Relaxed structures: amorphous SiO2/HfO2 with an oxide layer of 75% Ga and 25% Ce

Each slab has the added oxide between SiO2 below and HfO2 above. Learned potentials melted, quenched and relaxed it. DFT then relaxed only its middle, for up to 12 steps.

A slab (Ce2Ga6Hf24O109Si24), relaxed in r2SCAN:
165
Lattice="10.5 0 0 0 10.5 0 0 0 29" pbc="T T F"
O 3.287 2.171 5.349
O 3.533 9.895 5.293
O 1.272 0.677 5.382
O 3.229 7.18 5.643
O 9.991 2.781 5.736
Si 2.821 0.724 5.896
O 2.45 4.68 5.86
O 5.011 3.895 6.037
O 9.232 0.253 6.085
Si 0.002 1.269 6.143
O 7.404 2.807 6.193
Si 3.462 3.5 6.256
Si 3.416 8.642 6.324
Si 2.376 6.126 6.554
Si 8.826 3.444 6.664
O 0.836 6.633 6.716
O 8.62 5.064 6.763
Si 6.089 3.212 7.04
O 1.993 8.897 7.12
O 7.237 9.408 7.211
O 4.726 8.61 7.257
Si 8.752 9.887 7.385
O 3.221 0.674 7.502
O 6.768 6.92 7.457
Si 0.744 7.982 7.646
O 9.786 8.64 7.557
O 0.48 1.343 7.703
O 5.498 1.942 7.862
O 3.233 3.182 7.855
Si 7.53 5.58 7.879
Si 6.188 8.374 7.875
O 6.457 4.384 8.092
O 3.021 6.167 8.069
O 9.069 2.975 8.206
Si 3.953 1.817 8.404
O 8.807 0.345 8.704
Si 9.789 1.639 8.763
O 8.342 5.948 9.231
O 1.162 7.589 9.182
Si 2.464 6.654 9.532
O 6.02 8.493 9.479
O 4.002 1.808 9.988
O 10.237 1.707 10.278
O 3.695 7.412 10.263
O 1.995 5.494 10.563
Si 4.859 8.466 10.613
Si 8.511 6.136 10.811
O 4.178 9.898 10.762
O 10.051 6.038 11.236
Si 3.914 0.883 11.31
O 8.033 7.577 11.359
O 7.574 5.037 11.546
O 2.366 0.979 11.743
Si 10.02 2.349 11.718
O 0.443 3.656 11.717
Si 0.858 5.216 11.695
O 5.569 8.135 12.046
O 8.485 2.663 12.111
O 4.87 1.251 12.537
Si 7.114 8.094 12.57
Si 7.803 3.997 12.762
O 0.054 1.376 12.901
O 7.72 9.457 13.135
Si 1.676 1.187 13.172
O 1.307 5.503 13.201
O 6.409 3.67 13.476
O 8.873 4.647 13.816
Ga 5.667 2.108 13.888
O 2.08 2.526 13.947
O 7.014 7.038 13.855
O 1.801 10.325 14.022
Ga 1.216 6.495 14.721
O 2.913 7.301 14.67
Ga 8.492 6.193 14.757
Ga 8.078 10.051 14.78
O 6.783 0.944 14.895
O 10.005 7.123 14.937
Ga 2.762 9.095 14.856
Ce 0.33 3.367 14.996
O 4.485 9.251 15.408
O 9.719 10.305 15.412
O 4.671 2.261 15.518
Ce 5.281 6.937 15.457
O 9.331 2.661 15.813
O 4.464 5.004 15.89
Ga 5.598 0.041 15.961
O 1.389 5.257 16.113
O 7.226 5.763 16.091
O 7.022 9.097 16.106
Si 0.552 0.017 16.203
O 1.316 1.457 16.254
O 1.566 9.206 16.292
Si 4.545 3.519 16.506
O 5.8 3.547 17.623
O 3.346 3.349 17.674
O 5.744 7.175 17.725
O 5.679 0.425 17.753
O 0.354 10.49 17.896
O 0.545 7.205 18.007
O 3.071 7.181 17.971
O 8.187 0.2 18.097
O 0.742 3.631 18.064
O 8.278 3.678 18.148
Hf 1.664 5.528 18.073
Hf 7.169 5.453 18.124
O 8.298 7.2 18.091
O 2.964 0.123 18.17
Hf 1.733 1.851 18.242
Hf 7.121 8.867 18.158
Hf 7.141 1.946 18.348
Hf 1.776 8.832 18.373
Hf 4.449 7.138 19.422
Hf 4.435 0.186 19.489
Hf 4.443 3.658 19.522
Hf 9.773 3.673 19.538
O 5.623 5.364 19.515
O 5.586 8.951 19.512
Hf 9.622 0.108 19.563
Hf 9.704 7.158 19.562
O 0.322 1.805 19.711
O 5.652 1.964 19.732
O 0.336 5.423 19.716
O 3.089 5.298 19.815
O 3.083 2.006 19.934
O 0.36 8.932 19.854
O 8.324 1.9 20.003
O 8.334 5.445 19.962
O 3.125 8.845 19.982
O 8.306 8.919 19.966
O 9.478 0.148 21.638
O 4.227 0.158 21.623
O 9.48 3.65 21.64
O 4.228 3.655 21.624
O 4.229 7.157 21.62
O 9.48 7.152 21.641
O 1.7 0.152 21.819
O 6.952 0.161 21.83
O 1.702 3.655 21.822
O 6.954 3.658 21.829
O 1.699 7.155 21.817
O 6.956 7.16 21.829
Hf 2.819 1.904 22.105
Hf 8.07 1.908 22.125
Hf 2.818 5.407 22.105
Hf 8.071 5.408 22.125
Hf 2.818 8.905 22.102
Hf 8.07 8.91 22.123
Hf 0.238 0.15 23.218
Hf 5.479 0.16 23.212
Hf 0.239 3.651 23.219
Hf 5.48 3.659 23.212
Hf 0.238 7.153 23.219
Hf 5.48 7.159 23.209
O 1.389 1.901 23.637
O 4.189 1.911 23.58
O 6.63 1.911 23.647
O 9.447 1.902 23.593
O 1.386 5.406 23.637
O 4.187 5.412 23.579
O 6.628 5.41 23.642
O 9.443 5.4 23.598
O 1.387 8.899 23.637
O 4.188 8.909 23.576
O 6.627 8.911 23.643
O 9.443 8.908 23.596

A slab (Ce2Ga6Hf24O109Si24), relaxed in r2SCAN:
165
Lattice="10.5 0 0 0 10.5 0 0 0 29" pbc="T T F"
O 6.418 1.572 5.4
O 6.151 4.342 5.426
O 4.098 6.416 5.401
O 1.29 6.825 5.446
O 9.166 7.465 5.546
O 8.534 3.008 5.573
O 7.341 9.453 5.707
O 0.769 2.7 5.972
Si 6.956 3.012 5.97
O 10.021 4.987 6.035
Si 5.498 5.743 6.034
O 6.619 6.899 5.977
O 4.811 10.078 5.965
Si 2.75 7.057 6.14
Si 6.309 0.128 6.16
Si 10.364 6.546 6.176
Si 7.791 7.989 6.26
O 2.642 0.963 6.43
Si 9.867 3.431 6.381
O 2.774 8.665 6.371
Si 3.431 10.082 6.794
Si 2.055 2.389 6.928
O 3.116 3.634 6.949
O 5.06 5.32 7.54
O 2.64 6.227 7.534
O 6.863 2.955 7.603
O 6.517 0.387 7.745
O 10.346 6.828 7.787
Si 3.524 4.917 7.893
O 8.091 8.083 7.868
O 9.66 3.035 7.955
O 3.594 10.123 8.4
O 1.585 2.335 8.487
Si 6.589 1.735 8.63
Si 9.029 7.041 8.707
O 8.13 5.674 8.881
O 5.09 2.267 9.211
Si 0.168 2.654 9.168
O 3.441 4.422 9.41
O 7.63 1.646 9.797
O 10.186 1.288 9.874
Si 3.947 9.749 9.986
Si 3.975 3.045 10.091
O 0.285 3.88 10.201
O 9.459 7.436 10.183
O 8.408 9.765 10.254
O 4.621 8.27 10.363
Si 8.781 0.816 10.518
Si 7.728 5.383 10.459
O 6.928 4 10.63
O 5.065 0.204 10.693
O 2.528 9.882 10.735
O 2.778 2.203 10.776
O 6.595 6.539 10.796
Si 9.189 8.681 11.156
Si 5.291 7.248 11.444
O 4.556 3.605 11.544
O 8.994 5.177 11.509
O 0.106 9.286 11.503
Si -0.001 4.527 11.671
Si 6.14 3.555 11.967
O 4.079 6.319 12.049
Si 1.553 9.724 12.016
O 8.807 1.045 12.089
O 1.129 5.606 12.059
Si 5.498 0.648 12.21
O 6.374 2.006 12.268
O 8.376 8.243 12.463
Ga 2.314 6.771 12.742
O 1.255 0.641 12.81
O 0.224 3.286 12.766
O 6.485 10.076 12.837
Ce 2.765 2.468 12.908
O 2.105 8.544 12.938
O 5.883 7.661 12.981
O 4.149 0.884 13.052
Ga 10.114 1.56 13.14
O 6.298 4.561 13.187
Si 7.126 8.719 13.38
Hf 4.867 5.672 14.046
O 3.707 4.043 14.47
O 2.979 6.522 14.457
O 9.512 1.238 14.859
O 7.664 8.961 14.871
O 2.526 1.846 15.088
O 5.824 6.419 15.503
O 3.244 9.135 15.79
Ga 2.753 3.483 15.977
Ga 2.893 0.34 16.085
O 0.511 6.76 16.099
Hf 8.36 10.397 16.126
Ga 0.16 1.867 16.192
Hf 2.357 7.45 16.157
O 0.825 3.553 16.341
O 1.052 0.276 16.499
O 6.702 0.567 16.662
O 3.661 6.635 17.416
Hf 5.843 6.942 17.375
O 3.937 0.837 17.55
O 9.384 1.403 17.562
O 9.242 9.193 17.552
O 3.297 3.654 17.653
Hf 9.972 7.142 17.724
O 7.845 7.124 17.756
O 1.314 8.414 18.011
Ga 5.653 0.112 18.139
O 9.428 5.159 18.114
O 5.423 8.772 18.061
Hf 0.552 3.942 18.435
O 5.824 5.298 18.446
Hf 0.482 10.383 18.441
O 1.332 1.987 18.621
O 1.703 5.351 19.027
Hf 3.734 5.102 19.106
Ce 3.339 8.69 19.249
O 7.191 0.082 19.259
Hf 3.216 1.702 19.33
O 7.268 3.356 19.406
Hf 7.731 5.315 19.412
Hf 8.376 1.784 19.462
Hf 7.983 8.614 19.547
O 2.061 10.381 19.643
O 4.571 0.14 19.845
O 9.649 7.325 19.757
O 9.871 3.257 19.902
O 4.258 3.352 19.941
O 4.236 6.934 19.93
O 9.657 10.485 19.924
O 6.944 7.067 20.094
O 3.249 1.727 21.534
O 8.499 1.727 21.537
O 3.249 5.229 21.534
O 8.499 5.228 21.536
O 3.25 8.727 21.533
O 8.5 8.725 21.535
O 0.527 1.724 21.736
O 5.778 1.726 21.732
O 0.527 5.224 21.734
O 5.778 5.225 21.731
O 0.528 8.724 21.733
O 5.777 8.726 21.73
Hf 4.666 3.477 22.017
Hf 9.915 3.473 22.022
Hf 4.665 6.976 22.016
Hf 9.915 6.973 22.021
Hf 4.667 10.477 22.018
Hf 9.916 10.472 22.021
Hf 2.003 1.724 23.121
Hf 7.252 1.725 23.121
Hf 2.003 5.223 23.121
Hf 7.252 5.225 23.121
Hf 2.004 8.722 23.12
Hf 7.251 8.725 23.12
O 0.857 3.474 23.549
O 3.298 3.476 23.489
O 6.107 3.477 23.545
O 8.548 3.477 23.495
O 0.859 6.973 23.546
O 3.299 6.976 23.492
O 6.107 6.976 23.543
O 8.548 6.976 23.496
O 0.858 10.473 23.546
O 3.3 10.475 23.49
O 6.107 10.476 23.543
O 8.549 10.474 23.494

A slab (Ce2Ga6Hf24O109Si24), relaxed in r2SCAN:
165
Lattice="10.5 0 0 0 10.5 0 0 0 29" pbc="T T F"
O 2.559 4.74 5.284
O 4.433 6.752 5.297
O 5.259 4.156 5.353
O 10.474 4.151 5.62
Si 4.066 5.213 5.731
O 2.59 8.597 5.73
O 5.955 1.586 5.838
O 5.133 9.379 5.793
O 7.864 3.404 6.031
O 10.284 9.016 6.008
Si 4.122 8.143 6.136
Si 6.244 3.152 6.218
Si 1.242 4.993 6.235
O 0.971 6.608 6.266
O 7.634 10.082 6.295
Si 1.165 8.214 6.438
Si 6.064 0.06 6.452
Si 9.262 3.897 6.695
Si 8.955 9.348 6.934
O 3.843 5.244 7.33
O 9.126 5.378 7.337
O 8.441 7.936 7.508
O 4.256 7.725 7.735
O 5.896 3.523 7.763
O 1.379 4.453 7.787
O 9.848 2.943 7.91
O 5.434 0.229 7.951
O 1.408 8.662 7.971
O 6.817 6.023 8.111
O 9.446 10.3 8.148
Si 8.358 6.497 8.187
Si 3.867 6.323 8.524
Si 6.134 4.733 8.825
Si 0.545 3.571 8.884
O 2.175 0.041 9.309
Si 2.343 8.85 9.391
O 6.592 9.045 9.428
O 8.002 1.379 9.541
O 1.577 2.522 9.467
Si 5.378 10.148 9.467
O 4.881 5.543 9.564
O 2.828 7.044 9.555
Si 9.098 0.202 9.667
O 8.547 6.955 9.74
O 6.679 3.721 10.033
O 10.296 4.486 9.956
O 4.077 9.218 9.951
Si 1.461 1.105 10.234
O 5.658 1.008 10.4
Si 7.652 8.212 10.358
O 10.354 0.837 10.49
Si 6.901 2.12 10.478
O 1.387 8.706 10.737
O 8.703 9.443 10.659
O 6.708 7.494 11.445
Si 10.407 4.874 11.531
O 0.545 6.341 11.611
O 2.029 1.358 11.73
Ce 4.63 7.203 11.792
O 7.576 2.252 11.958
Si 1.102 7.781 12.012
O 0.952 3.769 12.115
O 8.995 4.878 12.239
Si 1.841 2.589 12.778
O 2.494 7.524 12.821
Ga 7.795 3.814 13.024
O 0.069 8.537 13.04
Ce 9.311 1.091 13.336
O 6.233 4.551 13.356
O 5.197 8.241 13.447
O 3.178 3.059 13.502
O 4.078 5.757 13.597
O 7.84 10.348 13.73
O 0.981 2.059 14.089
O 8.64 2.928 14.392
Si 5.253 5.027 14.51
Ga 2.616 6.541 14.529
Si 0.142 8.351 14.669
O 0.775 6.884 15.028
Si 5.19 7.845 15.027
O 5.882 6.386 15.279
O 1.149 9.479 15.268
Hf 2.553 2.71 15.406
O 9.277 8.655 15.44
O 9.438 0.832 15.488
O 3.616 7.899 15.521
O 4.753 3.938 15.614
O 2.335 4.959 15.554
O 3.432 0.981 15.657
O 5.823 9.124 15.805
Hf 7.666 10.071 15.754
O 6.978 1.321 16.299
Hf 9.048 2.824 16.482
O 10.186 4.373 16.474
Ga 0.93 5.632 16.576
Hf 3.789 9.888 16.736
Hf 0.132 10.268 16.79
O 0.56 1.74 17.108
O 7.476 3.88 17.223
Ga 4.167 4.261 17.402
O 2.828 3.072 17.46
O 8.73 9.946 17.557
O 4.706 5.969 17.736
O 8.132 6.73 17.75
O 1.963 9.978 17.789
O 4.975 0.486 18.022
O 1.696 6.547 17.977
Hf 6.476 2.059 18.115
O 4.597 8.512 18.101
Hf 6.658 5.479 18.21
O 8.514 1.902 18.377
O 5.417 3.65 18.64
Ga 3.488 7.132 18.639
Hf 1.52 2.234 18.884
O 0.885 3.938 19.266
Hf 8.643 0.198 19.511
Hf 8.597 7.492 19.472
O 10.103 9.071 19.483
O 7.164 9.053 19.616
Hf 5.232 9.759 19.664
Ga 1.327 5.594 19.764
Hf 1.592 9.725 19.847
O 0.045 1.031 19.926
O 6.666 1.019 19.951
O 2.812 1.053 19.962
O 6.963 6.29 19.988
O 3.066 6.154 20.099
O 10.223 6.468 20.097
O 3.3 8.836 20.071
O 1.496 5.093 21.727
O 4.997 5.094 21.728
O 8.498 5.093 21.726
O 1.497 10.342 21.729
O 4.996 10.343 21.729
O 8.499 10.343 21.729
O 1.497 2.368 21.921
O 4.997 2.369 21.923
O 8.495 2.369 21.921
O 1.496 7.62 21.919
O 4.997 7.62 21.922
O 8.496 7.619 21.921
Hf 3.246 1.253 22.212
Hf 6.746 1.254 22.212
Hf 10.245 1.254 22.211
Hf 3.246 6.505 22.21
Hf 6.746 6.505 22.21
Hf 10.246 6.504 22.209
Hf 1.497 3.84 23.31
Hf 4.997 3.84 23.311
Hf 8.496 3.84 23.311
Hf 1.497 9.089 23.311
Hf 4.997 9.09 23.312
Hf 8.498 9.09 23.312
O 3.247 2.693 23.737
O 6.746 2.692 23.739
O 10.246 2.693 23.734
O 3.246 5.134 23.684
O 6.748 5.133 23.684
O 10.245 5.134 23.684
O 3.246 7.942 23.736
O 6.747 7.941 23.738
O 10.247 7.942 23.735
O 3.246 10.384 23.687
O 6.746 10.383 23.686
O 10.247 10.384 23.686

A slab (Ce2Ga6Hf24O109Si24), relaxed in r2SCAN:
165
Lattice="10.5 0 0 0 10.5 0 0 0 29" pbc="T T F"
O 8.712 0.802 5.364
O 3.571 0.845 5.531
O 0.924 1.578 5.478
O 3.072 6.178 5.519
O 9.361 3.34 5.606
O 2.744 3.464 5.619
O 8.337 8.736 5.805
O 6.132 10.405 5.762
Si 9.87 1.815 5.943
O 0.664 5.128 5.927
Si 2.43 1.911 6.048
O 8.807 6.131 6.015
O 4.128 8.732 5.989
Si 7.721 10.218 6.107
Si 2.249 4.91 6.168
Si 9.651 4.77 6.349
Si 4.583 10.281 6.289
Si 3.612 7.319 6.576
Si 8.448 7.494 6.845
O 9.931 1.533 7.547
O 4.711 6.505 7.454
O 7.008 7.413 7.539
O 2.352 7.602 7.585
O 2.51 1.845 7.675
O 7.852 10.403 7.72
O 2.392 4.998 7.793
O 4.439 0.126 7.892
O 9.295 4.494 7.922
O 9.434 7.773 8.123
O 7.606 2.42 8.216
O 6.715 4.896 8.304
Si 6.062 6.389 8.314
Si 8.604 1.15 8.401
Si 2.115 6.365 8.624
Si 3.667 1.329 8.693
Si 7.96 3.932 8.674
O 4.771 2.489 9.069
O 0.675 6.366 9.32
Si 9.914 7.326 9.572
O 5.731 6.952 9.799
O 8.991 1.002 9.945
O 3.15 6.422 9.889
O 2.773 0.966 10.003
O 8.458 3.589 10.236
O 0.515 2.623 10.305
O 8.773 6.506 10.43
O 10.3 8.635 10.444
Si 4.547 3.246 10.535
Si 9.483 2.36 10.707
O 5.101 4.741 10.723
Si 4.543 6.284 10.694
O 2.954 3.418 10.761
Si 1.967 2.142 10.858
O 5.292 2.343 11.661
Si 8.872 6.213 12.038
Si 9.819 8.861 11.983
O 8.335 9.485 12.138
O 4.422 6.887 12.192
O 1.845 1.636 12.346
O 9.258 2.022 12.28
O 9.475 4.742 12.336
O 3.048 9.07 12.45
O 9.796 7.37 12.661
O 7.437 6.075 12.846
O 0.242 9.884 12.8
Ga 2.008 10.459 12.876
Ga 8.604 0.434 13.15
Si 5.484 1.923 13.226
Si 3.414 7.705 13.197
O 7.043 1.441 13.338
Ce 7.992 3.664 13.311
O 2.14 6.723 13.505
O 4.342 0.975 13.771
O 5.635 3.307 14.104
Ga 6.884 6.513 14.568
O 2.002 0.154 14.737
O 3.977 8.061 14.723
O 0.162 5.434 14.795
Si 1.177 6.657 14.802
O 9.242 0.283 14.92
O 9.346 3.182 14.977
O 5.275 5.751 14.982
O 0.454 8.054 15.131
O 5.981 10.012 15.449
O 7.586 4.935 15.458
O 7.626 7.785 15.57
Ce 4.013 10.374 15.621
Hf 0.48 9.895 15.714
Ga 9.375 4.887 15.943
Hf 5.703 3.924 16.09
O 2.199 6.34 16.13
Ga 4.097 6.615 16.1
Hf 8.928 1.773 16.277
O 7.022 2.286 16.285
O 0.421 1.383 16.808
Hf 6.786 8.899 16.894
O 4.544 2.405 17.008
O 2.174 9.269 16.969
O 4.296 4.954 17.181
O 5.247 7.512 17.344
O 9.847 5.911 17.383
O 7.891 0.14 17.532
Ga 1.227 5.785 17.657
O 10.314 9.528 17.737
O 9.308 3.215 17.83
O 5.058 10.306 17.842
Hf 6.237 1.506 18.073
O 6.313 3.591 18.349
O 1.902 4.214 18.305
Si 1.251 8.867 18.278
Hf 0.846 2.429 18.413
O 1.044 7.294 18.644
Hf 3.994 3.59 18.743
O 7.518 8.163 18.73
O 2.627 1.74 18.828
O 7.448 5.705 19.318
Hf 5.735 6.933 19.262
Hf 9.181 6.851 19.256
Hf 8.973 10.418 19.338
Hf 3.718 10.454 19.425
O 7.68 1.66 19.531
Hf 8.136 3.736 19.451
O 1.963 9.585 19.496
O 10.282 1.411 19.762
O 4.91 1.707 19.754
O 4.74 5.246 19.796
O 9.86 5.036 19.873
O 4.864 8.669 19.884
O 9.805 8.685 19.958
O 3.531 3.417 21.483
O 8.786 3.435 21.483
O 3.537 6.906 21.489
O 8.789 6.935 21.481
O 3.531 10.429 21.492
O 8.783 10.424 21.491
O 0.808 3.428 21.685
O 6.06 3.426 21.671
O 0.816 6.929 21.681
O 6.062 6.922 21.672
O 0.809 10.425 21.697
O 6.055 10.427 21.686
Hf 4.939 1.678 21.973
Hf 10.197 1.678 21.975
Hf 4.941 5.173 21.967
Hf 10.196 5.181 21.968
Hf 4.948 8.672 21.97
Hf 10.196 8.676 21.98
Hf 2.28 3.424 23.072
Hf 7.525 3.43 23.063
Hf 2.28 6.92 23.074
Hf 7.53 6.926 23.063
Hf 2.281 10.424 23.081
Hf 7.528 10.428 23.071
O 3.57 1.677 23.449
O 8.816 1.684 23.437
O 3.57 5.164 23.443
O 8.817 5.185 23.434
O 3.572 8.668 23.437
O 8.82 8.677 23.447
O 1.129 1.679 23.505
O 6.377 1.683 23.496
O 1.127 5.178 23.501
O 6.375 5.177 23.492
O 1.131 8.67 23.511
O 6.381 8.674 23.495

A slab (Ce2Ga6Hf24O109Si24), relaxed in r2SCAN:
165
Lattice="10.5 0 0 0 10.5 0 0 0 29" pbc="T T F"
O 4.519 5.859 5.24
O 4.384 8.617 5.342
O 6.736 7.377 5.379
O 4.951 3.143 5.575
O 8.844 5.83 5.718
O 5.227 0.574 5.777
Si 5.155 7.275 5.763
O 8.979 3.137 5.916
O 2.621 10.382 6.029
O 0.638 4.596 6.174
Si 4.517 4.554 6.231
Si 4.161 9.939 6.249
Si 8.043 7.101 6.314
O 8.569 0.456 6.423
Si 9.541 4.578 6.433
O 9.036 8.365 6.376
O 1.422 2.11 6.484
Si 5.426 1.963 6.592
Si 8.461 1.982 6.938
O 3.075 4.313 6.925
Si 1.624 3.633 7.038
Si 1.598 0.597 7.065
O 6.899 2.22 7.157
Si 9.264 9.726 7.213
O 5.689 4.797 7.338
O 0.322 10.137 7.257
O 5.017 7.252 7.39
O 7.51 6.721 7.812
O 4.508 1.939 7.946
O 4.37 9.854 7.888
O 9.303 4.631 8.067
Si 6.006 6.187 8.111
O 9.339 2.092 8.32
O 2.257 0.732 8.543
O 1.1 3.578 8.591
Si 3.866 0.668 8.729
O 8.564 9.489 8.68
Si 10.008 3.449 8.952
O 5.734 6.137 9.678
Si 8.664 8.93 10.193
O 4.058 0.284 10.309
O 9.873 4.08 10.448
O 7.779 7.628 10.486
O 10.157 8.555 10.684
O 7.51 2.457 10.883
Si 6.442 6.828 10.981
O 2.195 8.808 10.996
O 8.015 10.222 10.972
O 0.949 6.228 11.231
Si 2.936 10.224 11.419
Si 8.348 1.24 11.538
Si 0.913 7.888 11.479
O 1.912 0.967 11.585
O 9.93 1.543 11.561
Si 0.247 4.78 11.642
O 5.52 7.966 11.664
Ga 6.761 3.766 11.925
O 6.822 5.561 11.908
O 1.153 3.503 12.156
Si 0.826 1.887 12.339
O 5.294 2.928 12.677
Ce 5.915 9.743 12.834
O 3.733 10.019 12.815
O 9.785 5.194 12.897
O 7.784 0.929 13.014
O 0.804 8.111 13.087
O 7.792 3.642 13.577
O 0.738 1.448 13.906
O 7.045 8.265 13.916
Si 4.596 3.303 14.085
Si 8.894 4.7 14.139
O 4.268 4.894 14.133
Ga 7.153 1.975 14.344
O 3.284 2.451 14.494
O 5.96 0.407 14.65
O 8.242 6.034 14.906
Hf 1.469 7.949 14.911
O 3.267 7.214 14.992
Si 7.1 7.249 15.112
O 5.693 2.898 15.262
O 9.67 3.999 15.35
Si 4.234 5.971 15.34
Ce 2.127 1.066 15.546
O 5.727 6.571 15.553
O 0.426 6.621 15.776
O 7.96 1.539 15.938
O 1.092 9.54 16.077
Ga 9.451 2.418 16.233
Ga 5.646 1.192 16.332
O 4.075 0.104 16.409
O 7.865 7.92 16.424
Ga 9.341 6.721 16.575
O 3.775 5.204 16.693
O 0.699 2.334 16.784
O 6.206 0.064 17.844
O 5.536 2.443 17.848
O 9.351 5.393 17.919
O 9.458 0.031 18.027
O 9.727 8.002 18.033
O 2.571 8.235 18.046
O 2.331 0.35 18.059
O 9.198 2.937 18.157
Hf 0.611 3.928 18.21
Hf 4.439 4.128 18.22
O 5.868 8.119 18.187
Hf 7.766 9.282 18.236
Hf 4.238 9.527 18.154
O 2.542 3.239 18.262
O 6.29 5.058 18.271
Hf 0.776 9.533 18.282
Ga 7.894 4.288 18.783
O 0.999 5.681 19.272
O 4.159 5.7 19.52
Hf 9.399 1.397 19.618
Hf 5.993 1.476 19.593
Hf 2.506 1.638 19.595
Hf 6.034 6.715 19.587
Hf 9.637 6.756 19.622
Hf 2.59 6.991 19.617
O 4.255 0.383 19.667
O 7.7 0.309 19.825
O 0.698 0.433 19.862
O 7.851 8.16 19.924
O 0.623 2.963 19.967
O 7.924 5.697 20.035
O 0.783 8.196 20.043
O 4.325 2.921 20.085
O 7.609 2.894 20.052
O 4.229 8.202 20.095
O 2.506 1.79 21.722
O 5.999 1.788 21.724
O 9.493 1.788 21.724
O 2.503 7.046 21.698
O 5.996 7.042 21.702
O 9.495 7.043 21.698
O 2.503 4.317 21.907
O 5.998 4.315 21.918
O 9.499 4.314 21.913
O 2.505 9.573 21.896
O 6.008 9.571 21.899
O 9.503 9.572 21.896
Hf 0.751 3.202 22.205
Hf 4.25 3.199 22.21
Hf 7.748 3.201 22.211
Hf 0.754 8.457 22.176
Hf 4.255 8.454 22.177
Hf 7.753 8.453 22.18
Hf 2.506 0.533 23.3
Hf 6.005 0.533 23.303
Hf 9.503 0.532 23.302
Hf 2.502 5.795 23.286
Hf 5.999 5.795 23.294
Hf 9.5 5.795 23.288
O 0.75 7.087 23.648
O 0.752 1.828 23.675
O 4.252 1.827 23.684
O 7.748 1.829 23.685
O 0.753 4.647 23.723
O 4.247 4.644 23.73
O 7.751 4.647 23.728
O 4.248 7.087 23.655
O 7.748 7.087 23.656
O 0.755 9.884 23.714
O 4.256 9.883 23.714
O 7.757 9.884 23.719
